Relaxed surfaces of IrSn2O6 (Pmma)

Miller indices refer to the conventional cell with roughly a = 6.6 Å, b = 3.2 Å, c = 19.9 Å. A slab's termination, or an adsorbate's site, needn't be the most stable one. Unless it was free, the lattice is the bulk crystal's, which may come from another functional.

A (001) slab (8 Ir, 48 O and 16 Sn atoms), relaxed in RPBE:
72
Lattice="3.2352 0 0 0 13.489 0 0 0 33.8157" pbc="T T F"
O 1.618 5.058 7.069
O 1.618 11.803 7.069
O 0 0.436 8.334
O 0 2.937 8.334
Sn 0 5.058 8.264
O 0 7.18 8.334
O 0 9.681 8.334
Sn 0 11.803 8.264
Sn 1.618 1.686 8.649
Sn 1.618 8.431 8.649
O 1.618 5.058 9.767
O 1.618 11.803 9.767
O 1.618 1.686 10.679
O 1.618 8.431 10.679
Sn 1.618 5.058 11.84
Sn 1.618 11.803 11.84
Sn 0 1.686 12.045
O 0 3.744 11.95
O 0 6.373 11.95
Sn 0 8.431 12.045
O 0 10.488 11.95
O 0 13.117 11.95
O 1.618 1.686 13.338
O 1.618 8.431 13.338
O 1.618 5.058 14.05
O 1.618 11.803 14.05
O 0 0.393 15.314
O 0 2.979 15.314
Ir 0 5.058 15.28
O 0 7.138 15.314
O 0 9.724 15.314
Ir 0 11.803 15.28
Ir 1.618 1.686 15.359
Ir 1.618 8.431 15.359
O 1.618 5.058 16.49
O 1.618 11.803 16.49
O 1.618 1.686 17.326
O 1.618 8.431 17.326
Ir 0 1.686 18.535
O 0 3.765 18.502
Ir 1.618 5.058 18.457
O 0 6.351 18.502
Ir 0 8.431 18.535
O 0 10.51 18.502
Ir 1.618 11.803 18.457
O 0 13.096 18.502
O 1.618 1.686 19.765
O 1.618 8.431 19.765
O 1.618 5.058 20.478
O 1.618 11.803 20.478
Sn 0 5.058 21.771
Sn 0 11.803 21.771
O 0 0.372 21.866
O 0 3.001 21.866
O 0 7.116 21.866
O 0 9.745 21.866
Sn 1.618 1.686 21.975
Sn 1.618 8.431 21.975
O 1.618 5.058 23.136
O 1.618 11.803 23.136
O 1.618 1.686 24.049
O 1.618 8.431 24.049
Sn 1.618 5.058 25.167
Sn 1.618 11.803 25.167
O 0 3.808 25.482
O 0 6.309 25.482
O 0 10.552 25.482
O 0 13.053 25.482
Sn 0 1.686 25.552
Sn 0 8.431 25.552
O 1.618 1.686 26.747
O 1.618 8.431 26.747

A (001) slab with O added as an adsorbate (16 Ir, 97 O and 32 Sn atoms), relaxed in RPBE with the first 120 atoms held:
145
Lattice="6.4705 0 0 0 13.489 0 0 0 33.8157" pbc="T T F"
O 1.618 5.058 5.819
O 4.853 5.058 5.819
O 1.618 11.803 5.819
O 4.853 11.803 5.819
Sn 0 5.058 7.014
Sn 3.235 5.058 7.014
Sn 0 11.803 7.014
Sn 3.235 11.803 7.014
O 0 0.436 7.084
O 3.235 0.436 7.084
O 0 2.937 7.084
O 3.235 2.937 7.084
O 0 7.18 7.084
O 3.235 7.18 7.084
O 0 9.681 7.084
O 3.235 9.681 7.084
Sn 1.618 1.686 7.399
Sn 4.853 1.686 7.399
Sn 1.618 8.431 7.399
Sn 4.853 8.431 7.399
O 1.618 5.058 8.517
O 4.853 5.058 8.517
O 1.618 11.803 8.517
O 4.853 11.803 8.517
O 1.618 1.686 9.429
O 4.853 1.686 9.429
O 1.618 8.431 9.429
O 4.853 8.431 9.429
Sn 1.618 5.058 10.59
Sn 4.853 5.058 10.59
Sn 1.618 11.803 10.59
Sn 4.853 11.803 10.59
O 0 3.744 10.7
O 3.235 3.744 10.7
O 0 6.373 10.7
O 3.235 6.373 10.7
O 0 10.488 10.7
O 3.235 10.488 10.7
O 0 13.117 10.7
O 3.235 13.117 10.7
Sn 0 1.686 10.795
Sn 3.235 1.686 10.795
Sn 0 8.431 10.795
Sn 3.235 8.431 10.795
O 1.618 1.686 12.088
O 4.853 1.686 12.088
O 1.618 8.431 12.088
O 4.853 8.431 12.088
O 1.618 5.058 12.8
O 4.853 5.058 12.8
O 1.618 11.803 12.8
O 4.853 11.803 12.8
Ir 0 5.058 14.03
Ir 3.235 5.058 14.03
Ir 0 11.803 14.03
Ir 3.235 11.803 14.03
O 0 0.393 14.064
O 3.235 0.393 14.064
Ir 1.618 1.686 14.109
Ir 4.853 1.686 14.109
O 0 2.979 14.064
O 3.235 2.979 14.064
O 0 7.138 14.064
O 3.235 7.138 14.064
Ir 1.618 8.431 14.109
Ir 4.853 8.431 14.109
O 0 9.724 14.064
O 3.235 9.724 14.064
O 1.618 5.058 15.24
O 4.853 5.058 15.24
O 1.618 11.803 15.24
O 4.853 11.803 15.24
O 1.618 1.686 16.076
O 4.853 1.686 16.076
O 1.618 8.431 16.076
O 4.853 8.431 16.076
Ir 1.618 5.058 17.207
Ir 4.853 5.058 17.207
Ir 1.618 11.803 17.207
Ir 4.853 11.803 17.207
Ir 0 1.686 17.285
Ir 3.235 1.686 17.285
O 0 3.765 17.252
O 3.235 3.765 17.252
O 0 6.351 17.252
O 3.235 6.351 17.252
Ir 0 8.431 17.285
Ir 3.235 8.431 17.285
O 0 10.51 17.252
O 3.235 10.51 17.252
O 0 13.096 17.252
O 3.235 13.096 17.252
O 1.618 1.686 18.515
O 4.853 1.686 18.515
O 1.618 8.431 18.515
O 4.853 8.431 18.515
O 1.618 5.058 19.228
O 4.853 5.058 19.228
O 1.618 11.803 19.228
O 4.853 11.803 19.228
Sn 0 5.058 20.521
Sn 3.235 5.058 20.521
Sn 0 11.803 20.521
Sn 3.235 11.803 20.521
O 0 0.372 20.616
O 3.235 0.372 20.616
O 0 3.001 20.616
O 3.235 3.001 20.616
O 0 7.116 20.616
O 3.235 7.116 20.616
O 0 9.745 20.616
O 3.235 9.745 20.616
Sn 1.618 1.686 20.725
Sn 4.853 1.686 20.725
Sn 1.618 8.431 20.725
Sn 4.853 8.431 20.725
O 1.618 5.058 21.886
O 4.853 5.058 21.886
O 1.618 11.803 21.886
O 4.853 11.803 21.886
O 1.62 1.702 22.804
O 4.854 1.782 22.804
O 4.857 8.712 22.763
O 1.618 8.584 22.856
O 3.349 6.42 23.723
O 6.361 6.42 23.741
Sn 4.857 5.04 23.886
Sn 4.855 11.761 23.938
Sn 1.62 11.856 23.927
Sn 1.621 5.274 24.046
Sn 3.299 8.413 24.2
Sn 6.414 8.413 24.209
O 3.265 13.062 24.185
O 6.445 13.063 24.178
Sn 0.005 1.752 24.302
Sn 3.235 1.754 24.304
O 0.032 3.908 24.348
O 3.211 3.911 24.355
O 0.055 10.535 24.4
O 3.184 10.532 24.39
O 1.62 1.629 25.494
O 4.857 1.704 25.493
O 1.625 7.876 25.513
O 4.854 8.36 25.474
O 1.628 6.437 25.87

A (001) slab with O added as an adsorbate (16 Ir, 97 O and 32 Sn atoms), relaxed in RPBE with the first 120 atoms held:
145
Lattice="6.4705 0 0 0 13.489 0 0 0 33.8157" pbc="T T F"
O 1.618 5.058 5.819
O 4.853 5.058 5.819
O 1.618 11.803 5.819
O 4.853 11.803 5.819
Sn 0 5.058 7.014
Sn 3.235 5.058 7.014
Sn 0 11.803 7.014
Sn 3.235 11.803 7.014
O 0 0.436 7.084
O 3.235 0.436 7.084
O 0 2.937 7.084
O 3.235 2.937 7.084
O 0 7.18 7.084
O 3.235 7.18 7.084
O 0 9.681 7.084
O 3.235 9.681 7.084
Sn 1.618 1.686 7.399
Sn 4.853 1.686 7.399
Sn 1.618 8.431 7.399
Sn 4.853 8.431 7.399
O 1.618 5.058 8.517
O 4.853 5.058 8.517
O 1.618 11.803 8.517
O 4.853 11.803 8.517
O 1.618 1.686 9.429
O 4.853 1.686 9.429
O 1.618 8.431 9.429
O 4.853 8.431 9.429
Sn 1.618 5.058 10.59
Sn 4.853 5.058 10.59
Sn 1.618 11.803 10.59
Sn 4.853 11.803 10.59
O 0 3.744 10.7
O 3.235 3.744 10.7
O 0 6.373 10.7
O 3.235 6.373 10.7
O 0 10.488 10.7
O 3.235 10.488 10.7
O 0 13.117 10.7
O 3.235 13.117 10.7
Sn 0 1.686 10.795
Sn 3.235 1.686 10.795
Sn 0 8.431 10.795
Sn 3.235 8.431 10.795
O 1.618 1.686 12.088
O 4.853 1.686 12.088
O 1.618 8.431 12.088
O 4.853 8.431 12.088
O 1.618 5.058 12.8
O 4.853 5.058 12.8
O 1.618 11.803 12.8
O 4.853 11.803 12.8
Ir 0 5.058 14.03
Ir 3.235 5.058 14.03
Ir 0 11.803 14.03
Ir 3.235 11.803 14.03
O 0 0.393 14.064
O 3.235 0.393 14.064
Ir 1.618 1.686 14.109
Ir 4.853 1.686 14.109
O 0 2.979 14.064
O 3.235 2.979 14.064
O 0 7.138 14.064
O 3.235 7.138 14.064
Ir 1.618 8.431 14.109
Ir 4.853 8.431 14.109
O 0 9.724 14.064
O 3.235 9.724 14.064
O 1.618 5.058 15.24
O 4.853 5.058 15.24
O 1.618 11.803 15.24
O 4.853 11.803 15.24
O 1.618 1.686 16.076
O 4.853 1.686 16.076
O 1.618 8.431 16.076
O 4.853 8.431 16.076
Ir 1.618 5.058 17.207
Ir 4.853 5.058 17.207
Ir 1.618 11.803 17.207
Ir 4.853 11.803 17.207
Ir 0 1.686 17.285
Ir 3.235 1.686 17.285
O 0 3.765 17.252
O 3.235 3.765 17.252
O 0 6.351 17.252
O 3.235 6.351 17.252
Ir 0 8.431 17.285
Ir 3.235 8.431 17.285
O 0 10.51 17.252
O 3.235 10.51 17.252
O 0 13.096 17.252
O 3.235 13.096 17.252
O 1.618 1.686 18.515
O 4.853 1.686 18.515
O 1.618 8.431 18.515
O 4.853 8.431 18.515
O 1.618 5.058 19.228
O 4.853 5.058 19.228
O 1.618 11.803 19.228
O 4.853 11.803 19.228
Sn 0 5.058 20.521
Sn 3.235 5.058 20.521
Sn 0 11.803 20.521
Sn 3.235 11.803 20.521
O 0 0.372 20.616
O 3.235 0.372 20.616
O 0 3.001 20.616
O 3.235 3.001 20.616
O 0 7.116 20.616
O 3.235 7.116 20.616
O 0 9.745 20.616
O 3.235 9.745 20.616
Sn 1.618 1.686 20.725
Sn 4.853 1.686 20.725
Sn 1.618 8.431 20.725
Sn 4.853 8.431 20.725
O 1.618 5.058 21.886
O 4.853 5.058 21.886
O 1.618 11.803 21.886
O 4.853 11.803 21.886
O 4.853 1.694 22.8
O 1.618 8.435 22.802
O 4.853 8.44 22.804
O 1.618 1.688 22.884
Sn 1.618 5.033 23.915
Sn 4.853 5.093 23.906
Sn 1.618 11.84 23.914
Sn 4.853 11.765 23.906
O 3.27 3.805 24.114
O 6.435 3.805 24.114
O 3.274 13.061 24.097
O 6.432 13.061 24.097
Sn 3.239 1.686 24.323
Sn 6.467 1.686 24.323
O 0.015 6.307 24.259
O 3.22 6.307 24.259
Sn 0.007 8.433 24.315
Sn 3.228 8.433 24.315
O 0.019 10.561 24.274
O 3.216 10.561 24.274
O 4.853 1.683 25.526
O 1.618 8.423 25.513
O 4.853 8.432 25.499
O 1.618 0.896 25.649
O 1.618 2.462 25.644

A (001) slab (16 Ir, 96 O and 32 Sn atoms), relaxed in RPBE with the first 120 atoms held:
144
Lattice="6.4705 0 0 0 13.489 0 0 0 33.8157" pbc="T T F"
O 1.618 5.058 5.819
O 4.853 5.058 5.819
O 1.618 11.803 5.819
O 4.853 11.803 5.819
Sn 0 5.058 7.014
Sn 3.235 5.058 7.014
Sn 0 11.803 7.014
Sn 3.235 11.803 7.014
O 0 0.436 7.084
O 3.235 0.436 7.084
O 0 2.937 7.084
O 3.235 2.937 7.084
O 0 7.18 7.084
O 3.235 7.18 7.084
O 0 9.681 7.084
O 3.235 9.681 7.084
Sn 1.618 1.686 7.399
Sn 4.853 1.686 7.399
Sn 1.618 8.431 7.399
Sn 4.853 8.431 7.399
O 1.618 5.058 8.517
O 4.853 5.058 8.517
O 1.618 11.803 8.517
O 4.853 11.803 8.517
O 1.618 1.686 9.429
O 4.853 1.686 9.429
O 1.618 8.431 9.429
O 4.853 8.431 9.429
Sn 1.618 5.058 10.59
Sn 4.853 5.058 10.59
Sn 1.618 11.803 10.59
Sn 4.853 11.803 10.59
O 0 3.744 10.7
O 3.235 3.744 10.7
O 0 6.373 10.7
O 3.235 6.373 10.7
O 0 10.488 10.7
O 3.235 10.488 10.7
O 0 13.117 10.7
O 3.235 13.117 10.7
Sn 0 1.686 10.795
Sn 3.235 1.686 10.795
Sn 0 8.431 10.795
Sn 3.235 8.431 10.795
O 1.618 1.686 12.088
O 4.853 1.686 12.088
O 1.618 8.431 12.088
O 4.853 8.431 12.088
O 1.618 5.058 12.8
O 4.853 5.058 12.8
O 1.618 11.803 12.8
O 4.853 11.803 12.8
Ir 0 5.058 14.03
Ir 3.235 5.058 14.03
Ir 0 11.803 14.03
Ir 3.235 11.803 14.03
O 0 0.393 14.064
O 3.235 0.393 14.064
Ir 1.618 1.686 14.109
Ir 4.853 1.686 14.109
O 0 2.979 14.064
O 3.235 2.979 14.064
O 0 7.138 14.064
O 3.235 7.138 14.064
Ir 1.618 8.431 14.109
Ir 4.853 8.431 14.109
O 0 9.724 14.064
O 3.235 9.724 14.064
O 1.618 5.058 15.24
O 4.853 5.058 15.24
O 1.618 11.803 15.24
O 4.853 11.803 15.24
O 1.618 1.686 16.076
O 4.853 1.686 16.076
O 1.618 8.431 16.076
O 4.853 8.431 16.076
Ir 1.618 5.058 17.207
Ir 4.853 5.058 17.207
Ir 1.618 11.803 17.207
Ir 4.853 11.803 17.207
Ir 0 1.686 17.285
Ir 3.235 1.686 17.285
O 0 3.765 17.252
O 3.235 3.765 17.252
O 0 6.351 17.252
O 3.235 6.351 17.252
Ir 0 8.431 17.285
Ir 3.235 8.431 17.285
O 0 10.51 17.252
O 3.235 10.51 17.252
O 0 13.096 17.252
O 3.235 13.096 17.252
O 1.618 1.686 18.515
O 4.853 1.686 18.515
O 1.618 8.431 18.515
O 4.853 8.431 18.515
O 1.618 5.058 19.228
O 4.853 5.058 19.228
O 1.618 11.803 19.228
O 4.853 11.803 19.228
Sn 0 5.058 20.521
Sn 3.235 5.058 20.521
Sn 0 11.803 20.521
Sn 3.235 11.803 20.521
O 0 0.372 20.616
O 3.235 0.372 20.616
O 0 3.001 20.616
O 3.235 3.001 20.616
O 0 7.116 20.616
O 3.235 7.116 20.616
O 0 9.745 20.616
O 3.235 9.745 20.616
Sn 1.618 1.686 20.725
Sn 4.853 1.686 20.725
Sn 1.618 8.431 20.725
Sn 4.853 8.431 20.725
O 1.618 5.058 21.886
O 4.853 5.058 21.886
O 1.618 11.803 21.886
O 4.853 11.803 21.886
O 1.627 1.689 22.798
O 4.863 1.689 22.799
O 1.627 8.429 22.798
O 4.862 8.437 22.798
Sn 4.865 5.048 23.917
Sn 1.63 5.052 23.919
Sn 1.632 11.795 23.918
Sn 4.867 11.794 23.918
O 0.013 3.803 24.244
O 3.246 3.803 24.242
O 0.012 6.303 24.218
O 3.249 6.303 24.221
O 0.014 10.546 24.24
O 3.25 10.546 24.241
O 0.014 13.047 24.225
O 3.25 13.047 24.224
Sn 0.011 1.68 24.303
Sn 3.246 1.679 24.303
Sn 0.01 8.422 24.301
Sn 3.245 8.422 24.302
O 1.628 1.671 25.498
O 4.863 1.676 25.497
O 1.627 8.411 25.496
O 4.863 8.416 25.497

A (001) slab with Cl added as an adsorbate (1 Cl, 16 Ir, 96 O and 32 Sn atoms), relaxed in RPBE with the first 120 atoms held:
145
Lattice="6.4705 0 0 0 13.489 0 0 0 33.8157" pbc="T T F"
O 1.618 5.058 5.819
O 4.853 5.058 5.819
O 1.618 11.803 5.819
O 4.853 11.803 5.819
Sn 0 5.058 7.014
Sn 3.235 5.058 7.014
Sn 0 11.803 7.014
Sn 3.235 11.803 7.014
O 0 0.436 7.084
O 3.235 0.436 7.084
O 0 2.937 7.084
O 3.235 2.937 7.084
O 0 7.18 7.084
O 3.235 7.18 7.084
O 0 9.681 7.084
O 3.235 9.681 7.084
Sn 1.618 1.686 7.399
Sn 4.853 1.686 7.399
Sn 1.618 8.431 7.399
Sn 4.853 8.431 7.399
O 1.618 5.058 8.517
O 4.853 5.058 8.517
O 1.618 11.803 8.517
O 4.853 11.803 8.517
O 1.618 1.686 9.429
O 4.853 1.686 9.429
O 1.618 8.431 9.429
O 4.853 8.431 9.429
Sn 1.618 5.058 10.59
Sn 4.853 5.058 10.59
Sn 1.618 11.803 10.59
Sn 4.853 11.803 10.59
O 0 3.744 10.7
O 3.235 3.744 10.7
O 0 6.373 10.7
O 3.235 6.373 10.7
O 0 10.488 10.7
O 3.235 10.488 10.7
O 0 13.117 10.7
O 3.235 13.117 10.7
Sn 0 1.686 10.795
Sn 3.235 1.686 10.795
Sn 0 8.431 10.795
Sn 3.235 8.431 10.795
O 1.618 1.686 12.088
O 4.853 1.686 12.088
O 1.618 8.431 12.088
O 4.853 8.431 12.088
O 1.618 5.058 12.8
O 4.853 5.058 12.8
O 1.618 11.803 12.8
O 4.853 11.803 12.8
Ir 0 5.058 14.03
Ir 3.235 5.058 14.03
Ir 0 11.803 14.03
Ir 3.235 11.803 14.03
O 0 0.393 14.064
O 3.235 0.393 14.064
Ir 1.618 1.686 14.109
Ir 4.853 1.686 14.109
O 0 2.979 14.064
O 3.235 2.979 14.064
O 0 7.138 14.064
O 3.235 7.138 14.064
Ir 1.618 8.431 14.109
Ir 4.853 8.431 14.109
O 0 9.724 14.064
O 3.235 9.724 14.064
O 1.618 5.058 15.24
O 4.853 5.058 15.24
O 1.618 11.803 15.24
O 4.853 11.803 15.24
O 1.618 1.686 16.076
O 4.853 1.686 16.076
O 1.618 8.431 16.076
O 4.853 8.431 16.076
Ir 1.618 5.058 17.207
Ir 4.853 5.058 17.207
Ir 1.618 11.803 17.207
Ir 4.853 11.803 17.207
Ir 0 1.686 17.285
Ir 3.235 1.686 17.285
O 0 3.765 17.252
O 3.235 3.765 17.252
O 0 6.351 17.252
O 3.235 6.351 17.252
Ir 0 8.431 17.285
Ir 3.235 8.431 17.285
O 0 10.51 17.252
O 3.235 10.51 17.252
O 0 13.096 17.252
O 3.235 13.096 17.252
O 1.618 1.686 18.515
O 4.853 1.686 18.515
O 1.618 8.431 18.515
O 4.853 8.431 18.515
O 1.618 5.058 19.228
O 4.853 5.058 19.228
O 1.618 11.803 19.228
O 4.853 11.803 19.228
Sn 0 5.058 20.521
Sn 3.235 5.058 20.521
Sn 0 11.803 20.521
Sn 3.235 11.803 20.521
O 0 0.372 20.616
O 3.235 0.372 20.616
O 0 3.001 20.616
O 3.235 3.001 20.616
O 0 7.116 20.616
O 3.235 7.116 20.616
O 0 9.745 20.616
O 3.235 9.745 20.616
Sn 1.618 1.686 20.725
Sn 4.853 1.686 20.725
Sn 1.618 8.431 20.725
Sn 4.853 8.431 20.725
O 1.618 5.058 21.886
O 4.853 5.058 21.886
O 1.618 11.803 21.886
O 4.853 11.803 21.886
O 1.618 1.606 22.77
O 4.853 1.617 22.775
O 1.618 8.513 22.77
O 4.853 8.5 22.775
Sn 1.618 5.059 23.892
Sn 1.618 11.803 23.933
Sn 4.853 11.803 23.93
O 0.034 3.78 24.066
O 3.201 3.78 24.066
O 0.034 6.338 24.062
O 3.201 6.338 24.062
Sn 4.853 5.059 24.192
O 3.236 10.553 24.232
O 6.469 10.553 24.232
O 3.236 13.054 24.231
O 6.469 13.054 24.231
Sn 0.006 1.702 24.273
Sn 3.23 1.702 24.273
Sn 0.006 8.415 24.273
Sn 3.23 8.415 24.273
O 1.618 1.666 25.472
O 4.853 1.681 25.463
O 4.853 8.435 25.463
O 1.618 8.45 25.472
Cl 4.853 5.063 26.597

A (001) slab with Cl added as an adsorbate (1 Cl, 16 Ir, 96 O and 32 Sn atoms), relaxed in RPBE with the first 120 atoms held:
145
Lattice="6.4705 0 0 0 13.489 0 0 0 33.8157" pbc="T T F"
O 1.618 5.058 5.819
O 4.853 5.058 5.819
O 1.618 11.803 5.819
O 4.853 11.803 5.819
Sn 0 5.058 7.014
Sn 3.235 5.058 7.014
Sn 0 11.803 7.014
Sn 3.235 11.803 7.014
O 0 0.436 7.084
O 3.235 0.436 7.084
O 0 2.937 7.084
O 3.235 2.937 7.084
O 0 7.18 7.084
O 3.235 7.18 7.084
O 0 9.681 7.084
O 3.235 9.681 7.084
Sn 1.618 1.686 7.399
Sn 4.853 1.686 7.399
Sn 1.618 8.431 7.399
Sn 4.853 8.431 7.399
O 1.618 5.058 8.517
O 4.853 5.058 8.517
O 1.618 11.803 8.517
O 4.853 11.803 8.517
O 1.618 1.686 9.429
O 4.853 1.686 9.429
O 1.618 8.431 9.429
O 4.853 8.431 9.429
Sn 1.618 5.058 10.59
Sn 4.853 5.058 10.59
Sn 1.618 11.803 10.59
Sn 4.853 11.803 10.59
O 0 3.744 10.7
O 3.235 3.744 10.7
O 0 6.373 10.7
O 3.235 6.373 10.7
O 0 10.488 10.7
O 3.235 10.488 10.7
O 0 13.117 10.7
O 3.235 13.117 10.7
Sn 0 1.686 10.795
Sn 3.235 1.686 10.795
Sn 0 8.431 10.795
Sn 3.235 8.431 10.795
O 1.618 1.686 12.088
O 4.853 1.686 12.088
O 1.618 8.431 12.088
O 4.853 8.431 12.088
O 1.618 5.058 12.8
O 4.853 5.058 12.8
O 1.618 11.803 12.8
O 4.853 11.803 12.8
Ir 0 5.058 14.03
Ir 3.235 5.058 14.03
Ir 0 11.803 14.03
Ir 3.235 11.803 14.03
O 0 0.393 14.064
O 3.235 0.393 14.064
Ir 1.618 1.686 14.109
Ir 4.853 1.686 14.109
O 0 2.979 14.064
O 3.235 2.979 14.064
O 0 7.138 14.064
O 3.235 7.138 14.064
Ir 1.618 8.431 14.109
Ir 4.853 8.431 14.109
O 0 9.724 14.064
O 3.235 9.724 14.064
O 1.618 5.058 15.24
O 4.853 5.058 15.24
O 1.618 11.803 15.24
O 4.853 11.803 15.24
O 1.618 1.686 16.076
O 4.853 1.686 16.076
O 1.618 8.431 16.076
O 4.853 8.431 16.076
Ir 1.618 5.058 17.207
Ir 4.853 5.058 17.207
Ir 1.618 11.803 17.207
Ir 4.853 11.803 17.207
Ir 0 1.686 17.285
Ir 3.235 1.686 17.285
O 0 3.765 17.252
O 3.235 3.765 17.252
O 0 6.351 17.252
O 3.235 6.351 17.252
Ir 0 8.431 17.285
Ir 3.235 8.431 17.285
O 0 10.51 17.252
O 3.235 10.51 17.252
O 0 13.096 17.252
O 3.235 13.096 17.252
O 1.618 1.686 18.515
O 4.853 1.686 18.515
O 1.618 8.431 18.515
O 4.853 8.431 18.515
O 1.618 5.058 19.228
O 4.853 5.058 19.228
O 1.618 11.803 19.228
O 4.853 11.803 19.228
Sn 0 5.058 20.521
Sn 3.235 5.058 20.521
Sn 0 11.803 20.521
Sn 3.235 11.803 20.521
O 0 0.372 20.616
O 3.235 0.372 20.616
O 0 3.001 20.616
O 3.235 3.001 20.616
O 0 7.116 20.616
O 3.235 7.116 20.616
O 0 9.745 20.616
O 3.235 9.745 20.616
Sn 1.618 1.686 20.725
Sn 4.853 1.686 20.725
Sn 1.618 8.431 20.725
Sn 4.853 8.431 20.725
O 1.618 5.058 21.886
O 4.853 5.058 21.886
O 1.618 11.803 21.886
O 4.853 11.803 21.886
O 1.641 1.574 22.767
O 4.83 1.574 22.767
O 1.641 8.541 22.766
O 4.83 8.541 22.766
O 0 3.724 23.716
O 0 6.392 23.717
Sn 1.618 11.803 23.936
Sn 4.852 11.803 23.936
Sn 1.568 5.058 24.015
Sn 4.902 5.058 24.015
Sn 0 1.711 24.244
O 3.235 3.808 24.185
O 3.235 6.308 24.186
Sn 0 8.405 24.244
O 0 10.549 24.24
O 0 13.056 24.241
Sn 3.235 1.707 24.273
Sn 3.235 8.409 24.273
O 3.235 10.552 24.263
O 3.235 13.053 24.265
O 1.606 1.724 25.455
O 4.864 1.724 25.455
O 1.606 8.393 25.455
O 4.864 8.393 25.455
Cl 0 5.057 26.303
